Relaxed structures: K2Au2SeS5

In K2Au2SeS5, every K atom was replaced by Na, Rb or Cs. Each began in the structure of K2Au2SeS5, and the atoms and the lattice relaxed within its symmetry.

K2Au2SeS5 (C2), relaxed in HSE06 (VASP):
{"group": "C2", "cell": {"a": 6.492, "b": 12.388, "c": 7.509, "beta": 99.23}, "sites": [["Au", "2a", 0, 0.4187, 0], ["Au", "2b", 0, 0.5844, 0.5], ["K", "2a", 0, 0.137, 0], ["K", "2b", 0, 0.8609, 0.5], ["S", "2b", 0, 0.188, 0.5], ["S", "4c", 0.2199, 0.0897, 0.6507], ["S", "4c", 0.2298, 0.9136, 0.1605], ["Se", "2a", 0, 0.8043, 0]]}

K2Au2SeS5 (C2), relaxed in PBEsol (Quantum ESPRESSO):
{"group": "C2", "cell": {"a": 6.298, "b": 11.707, "c": 7.099, "beta": 104.66}, "sites": [["Au", "2a", 0, 0.4313, 0], ["Au", "2b", 0, 0.5702, 0.5], ["K", "2a", 0, 0.1467, 0], ["K", "2b", 0, 0.8514, 0.5], ["S", "2b", 0, 0.1917, 0.5], ["S", "4c", 0.2408, 0.085, 0.6757], ["S", "4c", 0.2467, 0.4193, 0.8133], ["Se", "2a", 0, 0.8001, 0]]}

K2Au2SeS5 (C2), relaxed in r2SCAN (VASP):
{"group": "C2", "cell": {"a": 6.448, "b": 11.971, "c": 7.246, "beta": 101.65}, "sites": [["Au", "2a", 0, 0.4266, 0], ["Au", "2b", 0, 0.5761, 0.5], ["K", "2a", 0, 0.1466, 0], ["K", "2b", 0, 0.8521, 0.5], ["S", "2b", 0, 0.188, 0.5], ["S", "4c", 0.2294, 0.0855, 0.6626], ["S", "4c", 0.2404, 0.918, 0.1729], ["Se", "2a", 0, 0.8035, 0]]}

K2Au2SeS5 (C2), relaxed in OFR2 (VASP):
{"group": "C2", "cell": {"a": 6.357, "b": 11.712, "c": 7.116, "beta": 103.23}, "sites": [["Au", "2a", 0, 0.429, 0], ["Au", "2b", 0, 0.5732, 0.5], ["K", "2a", 0, 0.1471, 0], ["K", "2b", 0, 0.8515, 0.5], ["S", "2b", 0, 0.1922, 0.5], ["S", "4c", 0.2348, 0.085, 0.6712], ["S", "4c", 0.2465, 0.9188, 0.1819], ["Se", "2a", 0, 0.7995, 0]]}

K2Au2SeS5 (C2), relaxed in BLYP (SIESTA):
{"group": "C2", "cell": {"a": 6.659, "b": 12.362, "c": 7.45, "beta": 103.42}, "sites": [["Au", "2a", 0, 0.4238, 0], ["Au", "2b", 0, 0.5788, 0.5], ["K", "2a", 0, 0.1387, 0], ["K", "2b", 0, 0.8595, 0.5], ["S", "2b", 0, 0.1905, 0.5], ["S", "4c", 0.2358, 0.0869, 0.6665], ["S", "4c", 0.2482, 0.9171, 0.1774], ["Se", "2a", 0, 0.8007, 0]]}

Na2Au2SeS5 (C2), relaxed in PBEsol (Quantum ESPRESSO):
{"group": "C2", "cell": {"a": 6.418, "b": 10.423, "c": 6.906, "beta": 98.45}, "sites": [["Au", "2a", 0, 0.5683, 0], ["Au", "2b", 0, 0.4343, 0.5], ["Na", "2a", 0, 0.8543, 0], ["Na", "2b", 0, 0.1435, 0.5], ["S", "2a", 0, 0.1985, 0], ["S", "4c", 0.2192, 0.0781, 0.1709], ["S", "4c", 0.2293, 0.9267, 0.681], ["Se", "2b", 0, 0.7913, 0.5]]}

Na2Au2SeS5 (C2), relaxed in r2SCAN (VASP):
{"group": "C2", "cell": {"a": 6.603, "b": 10.618, "c": 6.941, "beta": 94.71}, "sites": [["Au", "2a", 0, 0.5783, 0], ["Au", "2b", 0, 0.4253, 0.5], ["Na", "2a", 0, 0.8607, 0], ["Na", "2b", 0, 0.1376, 0.5], ["S", "2a", 0, 0.1979, 0], ["S", "4c", 0.2082, 0.0812, 0.1585], ["S", "4c", 0.2168, 0.9229, 0.668], ["Se", "2b", 0, 0.792, 0.5]]}

Na2Au2SeS5 (C2), relaxed in OFR2 (VASP):
{"group": "C2", "cell": {"a": 6.529, "b": 10.43, "c": 6.838, "beta": 96.25}, "sites": [["Au", "2a", 0, 0.5747, 0], ["Au", "2b", 0, 0.4285, 0.5], ["Na", "2a", 0, 0.8586, 0], ["Na", "2b", 0, 0.1392, 0.5], ["S", "2a", 0, 0.2006, 0], ["S", "4c", 0.2123, 0.0796, 0.1657], ["S", "4c", 0.2216, 0.9248, 0.6756], ["Se", "2b", 0, 0.7897, 0.5]]}

Na2Au2SeS5 (C2), relaxed in BLYP (SIESTA):
{"group": "C2", "cell": {"a": 6.808, "b": 10.884, "c": 7.291, "beta": 94.52}, "sites": [["Au", "2a", 0, 0.5796, 0], ["Au", "2b", 0, 0.4241, 0.5], ["Na", "2a", 0, 0.8646, 0], ["Na", "2b", 0, 0.1335, 0.5], ["S", "2a", 0, 0.1991, 0], ["S", "4c", 0.2072, 0.0804, 0.1573], ["S", "4c", 0.2165, 0.924, 0.667], ["Se", "2b", 0, 0.7903, 0.5]]}

Rb2Au2SeS5 (C2), relaxed in PBEsol (Quantum ESPRESSO):
{"group": "C2", "cell": {"a": 6.286, "b": 12.414, "c": 7.19, "beta": 107.88}, "sites": [["Au", "2a", 0, 0.4277, 0], ["Au", "2b", 0, 0.5736, 0.5], ["Rb", "2a", 0, 0.1451, 0], ["Rb", "2b", 0, 0.8529, 0.5], ["S", "2b", 0, 0.1884, 0.5], ["S", "4c", 0.2342, 0.4159, 0.8122], ["S", "4c", 0.2476, 0.5882, 0.3235], ["Se", "2a", 0, 0.8041, 0]]}

Rb2Au2SeS5 (C2), relaxed in r2SCAN (VASP):
{"group": "C2", "cell": {"a": 6.402, "b": 12.768, "c": 7.34, "beta": 106.04}, "sites": [["Au", "2a", 0, 0.4216, 0], ["Au", "2b", 0, 0.581, 0.5], ["Rb", "2a", 0, 0.1435, 0], ["Rb", "2b", 0, 0.855, 0.5], ["S", "2b", 0, 0.1866, 0.5], ["S", "4c", 0.2436, 0.0903, 0.665], ["S", "4c", 0.2442, 0.413, 0.8244], ["Se", "2a", 0, 0.8058, 0]]}

Rb2Au2SeS5 (C2), relaxed in OFR2 (VASP):
{"group": "C2", "cell": {"a": 6.318, "b": 12.493, "c": 7.201, "beta": 107.45}, "sites": [["Au", "2a", 0, 0.4238, 0], ["Au", "2b", 0, 0.5782, 0.5], ["Rb", "2a", 0, 0.1439, 0], ["Rb", "2b", 0, 0.8544, 0.5], ["S", "2b", 0, 0.1902, 0.5], ["S", "4c", 0.2378, 0.4139, 0.8153], ["S", "4c", 0.2493, 0.0897, 0.6736], ["Se", "2a", 0, 0.8023, 0]]}

Rb2Au2SeS5 (C2), relaxed in BLYP (SIESTA):
{"group": "C2", "cell": {"a": 6.655, "b": 13.123, "c": 7.557, "beta": 106.74}, "sites": [["Au", "2a", 0, 0.4201, 0], ["Au", "2b", 0, 0.5826, 0.5], ["Rb", "2a", 0, 0.1368, 0], ["Rb", "2b", 0, 0.8611, 0.5], ["S", "2b", 0, 0.1877, 0.5], ["S", "4c", 0.239, 0.413, 0.8215], ["S", "4c", 0.2477, 0.0906, 0.6672], ["Se", "2a", 0, 0.8043, 0]]}

Cs2Au2SeS5 (C2), relaxed in PBEsol (Quantum ESPRESSO):
{"group": "C2", "cell": {"a": 6.254, "b": 13.19, "c": 7.307, "beta": 111.69}, "sites": [["Au", "2a", 0, 0.4249, 0], ["Au", "2b", 0, 0.5764, 0.5], ["Cs", "2a", 0, 0.1441, 0], ["Cs", "2b", 0, 0.854, 0.5], ["S", "2b", 0, 0.1851, 0.5], ["S", "4c", 0.2193, 0.4128, 0.8102], ["S", "4c", 0.2336, 0.5908, 0.3218], ["Se", "2a", 0, 0.8081, 0]]}

Cs2Au2SeS5 (C2), relaxed in r2SCAN (VASP):
{"group": "C2", "cell": {"a": 6.341, "b": 13.797, "c": 7.506, "beta": 111.55}, "sites": [["Au", "2a", 0, 0.5853, 0], ["Au", "2b", 0, 0.4173, 0.5], ["Cs", "2a", 0, 0.8582, 0], ["Cs", "2b", 0, 0.1399, 0.5], ["S", "2a", 0, 0.1838, 0], ["S", "4c", 0.2233, 0.4085, 0.3206], ["S", "4c", 0.237, 0.5945, 0.8316], ["Se", "2b", 0, 0.8094, 0.5]]}

Cs2Au2SeS5 (C2), relaxed in OFR2 (VASP):
{"group": "C2", "cell": {"a": 6.267, "b": 13.377, "c": 7.359, "beta": 111.99}, "sites": [["Au", "2a", 0, 0.5814, 0], ["Au", "2b", 0, 0.4208, 0.5], ["Cs", "2a", 0, 0.8564, 0], ["Cs", "2b", 0, 0.1418, 0.5], ["S", "2a", 0, 0.1868, 0], ["S", "4c", 0.2198, 0.4102, 0.3125], ["S", "4c", 0.2341, 0.593, 0.824], ["Se", "2b", 0, 0.8066, 0.5]]}

Cs2Au2SeS5 (C2), relaxed in BLYP (SIESTA):
{"group": "C2", "cell": {"a": 6.655, "b": 14.004, "c": 7.709, "beta": 110.51}, "sites": [["Au", "2a", 0, 0.5874, 0], ["Au", "2b", 0, 0.4154, 0.5], ["Cs", "2a", 0, 0.8639, 0], ["Cs", "2b", 0, 0.1339, 0.5], ["S", "2a", 0, 0.1852, 0], ["S", "4c", 0.2245, 0.4085, 0.3211], ["S", "4c", 0.2388, 0.5948, 0.8325], ["Se", "2b", 0, 0.8076, 0.5]]}

Rb2Au2SeS5 (C2), held on the lattice of K2Au2SeS5, relaxed in HSE06 (VASP):
{"group": "C2", "cell": {"a": 6.492, "b": 12.401, "c": 7.506, "beta": 99.31}, "sites": [["Au", "2a", 0, 0.4273, 0], ["Au", "2b", 0, 0.5753, 0.5], ["Rb", "2a", 0, 0.1501, 0], ["Rb", "2b", 0, 0.8484, 0.5], ["S", "2b", 0, 0.1811, 0.5], ["S", "4c", 0.2213, 0.0839, 0.6515], ["S", "4c", 0.2318, 0.9192, 0.1617], ["Se", "2a", 0, 0.8114, 0]]}

Rb2Au2SeS5 (C2), held on the lattice of K2Au2SeS5, relaxed in PBEsol (Quantum ESPRESSO):
{"group": "C2", "cell": {"a": 6.297, "b": 11.706, "c": 7.1, "beta": 104.65}, "sites": [["Au", "2a", 0, 0.4364, 0], ["Au", "2b", 0, 0.5646, 0.5], ["Rb", "2a", 0, 0.1539, 0], ["Rb", "2b", 0, 0.8446, 0.5], ["S", "2b", 0, 0.1889, 0.5], ["S", "4c", 0.2426, 0.0836, 0.6766], ["S", "4c", 0.2444, 0.4207, 0.812], ["Se", "2a", 0, 0.803, 0]]}

Rb2Au2SeS5 (C2), held on the lattice of K2Au2SeS5, relaxed in r2SCAN (VASP):
{"group": "C2", "cell": {"a": 6.448, "b": 11.972, "c": 7.246, "beta": 101.66}, "sites": [["Au", "2a", 0, 0.4339, 0], ["Au", "2b", 0, 0.5683, 0.5], ["Rb", "2a", 0, 0.1558, 0], ["Rb", "2b", 0, 0.8432, 0.5], ["S", "2b", 0, 0.1836, 0.5], ["S", "4c", 0.2309, 0.0823, 0.6634], ["S", "4c", 0.2425, 0.9212, 0.174], ["Se", "2a", 0, 0.8082, 0]]}

Rb2Au2SeS5 (C2), held on the lattice of K2Au2SeS5, relaxed in OFR2 (VASP):
{"group": "C2", "cell": {"a": 6.357, "b": 11.712, "c": 7.116, "beta": 103.24}, "sites": [["Au", "2a", 0, 0.4353, 0], ["Au", "2b", 0, 0.5664, 0.5], ["Rb", "2a", 0, 0.155, 0], ["Rb", "2b", 0, 0.8438, 0.5], ["S", "2b", 0, 0.1888, 0.5], ["S", "4c", 0.2367, 0.0829, 0.672], ["S", "4c", 0.2491, 0.9209, 0.1831], ["Se", "2a", 0, 0.8032, 0]]}

Rb2Au2SeS5 (C2), held on the lattice of K2Au2SeS5, relaxed in BLYP (SIESTA):
{"group": "C2", "cell": {"a": 6.659, "b": 12.365, "c": 7.452, "beta": 103.43}, "sites": [["Au", "2a", 0, 0.4299, 0], ["Au", "2b", 0, 0.5722, 0.5], ["Rb", "2a", 0, 0.1477, 0], ["Rb", "2b", 0, 0.8508, 0.5], ["S", "2b", 0, 0.187, 0.5], ["S", "4c", 0.2377, 0.0847, 0.6673], ["S", "4c", 0.2492, 0.4193, 0.8212], ["Se", "2a", 0, 0.8045, 0]]}
